Relaxed surfaces of LaMgSi (I4/mmm)

Miller indices refer to the conventional cell with roughly a = 4.3 Å, c = 15.9 Å. A slab's termination, or an adsorbate's site, needn't be the most stable one. Unless it was free, the lattice is the bulk crystal's, which may come from another functional.

A (112) slab (10 La, 10 Mg and 10 Si atoms), relaxed in r2SCAN:
30
Lattice="6.117 0 0 0 8.5378 0 0 0 28.4831" pbc="T T F"
Si 0 1.731 7.884
La 3.059 2.532 8.07
Mg 1.531 8.045 8.669
Mg 4.586 8.045 8.669
La 0 4.779 9.03
Si 3.059 5.619 9.105
Si 3.059 0.831 10.662
La 0 1.452 11.009
Mg 1.522 6.895 11.395
Mg 4.595 6.895 11.395
La 3.059 3.863 11.825
Si 0 4.509 12.046
Si 0 8.225 13.584
La 3.059 0.306 13.784
Mg 1.529 5.799 14.242
Mg 4.588 5.799 14.242
La 0 2.753 14.7
Si 3.059 3.372 14.899
Si 3.059 7.088 16.438
La 0 7.734 16.658
Mg 1.536 4.702 17.089
Mg 4.581 4.702 17.089
La 3.059 1.607 17.474
Si 0 2.229 17.822
Si 0 5.978 19.378
La 3.059 6.818 19.453
Mg 1.528 3.552 19.814
Mg 4.589 3.552 19.814
La 0 0.527 20.413
Si 3.059 1.328 20.6

A (110) slab (10 La, 10 Mg and 10 Si atoms), relaxed in r2SCAN:
30
Lattice="6.117 0 0 -3.0585 7.9712 0 0 0 30.9326" pbc="T T F"
Mg 5.984 0 8.275
La 2.963 2.571 9.313
La -0.095 5.4 9.313
Si -0.094 2.283 9.44
Si 2.965 5.688 9.44
Mg 1.421 0 10.91
Mg 4.487 0 10.924
Si 2.958 2.011 12.372
La -0.1 2.716 12.422
La 2.958 5.255 12.422
Si -0.1 5.96 12.372
Mg 1.42 0 13.93
Mg 4.498 0 13.934
Si -0.1 2.01 15.466
La 2.958 2.666 15.466
La -0.1 5.305 15.466
Si 2.959 5.961 15.466
Mg 1.42 0 17.002
Mg 4.498 0 16.999
La -0.1 2.716 18.511
La 2.958 5.255 18.511
Si 2.958 2.011 18.561
Si -0.1 5.96 18.561
Mg 1.421 0 20.022
Mg 4.487 0 20.009
Si -0.094 2.283 21.493
Si 2.965 5.688 21.493
La 2.963 2.571 21.62
La -0.095 5.4 21.62
Mg 5.984 0 22.657

A (110) slab (10 La, 10 Mg and 10 Si atoms), relaxed in r2SCAN with the first 12 atoms held:
30
Lattice="6.117 0 0 -3.0585 7.9712 0 0 0 29.4034" pbc="T T F"
Mg 1.529 0 12.408
Mg 4.588 0 12.408
Si 0 2.002 13.937
La 3.059 2.669 13.937
La 0 5.302 13.937
Si 3.059 5.969 13.937
Mg 1.529 0 15.466
Mg 4.588 0 15.466
Si 3.059 2.002 16.996
La 0 2.669 16.996
La 3.059 5.302 16.996
Si 0 5.969 16.996
La 3.059 2.722 7.803
La 0 5.249 7.803
Si 0 2.166 7.981
Si 3.059 5.805 7.981
Mg 1.484 0 9.276
Mg 4.633 0 9.276
Si 3.059 1.993 10.862
La 0 2.708 10.9
La 3.059 5.263 10.9
Si 0 5.978 10.862
Mg 1.526 0 18.454
Mg 4.591 0 18.454
La 3.059 2.71 20.003
La 0 5.261 20.003
Si 0 1.971 20.105
Si 3.059 6 20.105
Mg 1.524 0 21.369
Mg 4.593 0 21.369

A (101) slab (8 La, 8 Mg and 8 Si atoms), relaxed in r2SCAN with the first 10 atoms held:
24
Lattice="4.3254 0 0 -2.1627 8.2593 0 0 0 31.639" pbc="T T F"
La 2.163 2.01 12.693
Si 2.163 5.194 13.557
Mg 0 7.127 14.082
Si 0 0.8 14.606
La 0 3.984 15.47
Mg 2.163 6.56 16.169
La 2.163 0.877 16.868
Si 2.163 4.062 17.732
Mg 0 5.994 18.256
Si 2.163 7.926 18.78
Mg 0 0.338 7.947
La 2.163 3.159 8.568
Si 2.163 6.284 9.484
Mg 0 8.083 9.881
Si 0 2.03 10.363
La 0 5.069 11.308
Mg 2.163 7.65 11.985
La 0 2.862 19.711
Mg 2.163 5.475 20.386
La 0 8.061 20.985
Si 2.163 2.941 22.114
Mg 0 5.099 22.577
Si 2.163 6.925 22.783
La 0 1.579 23.655
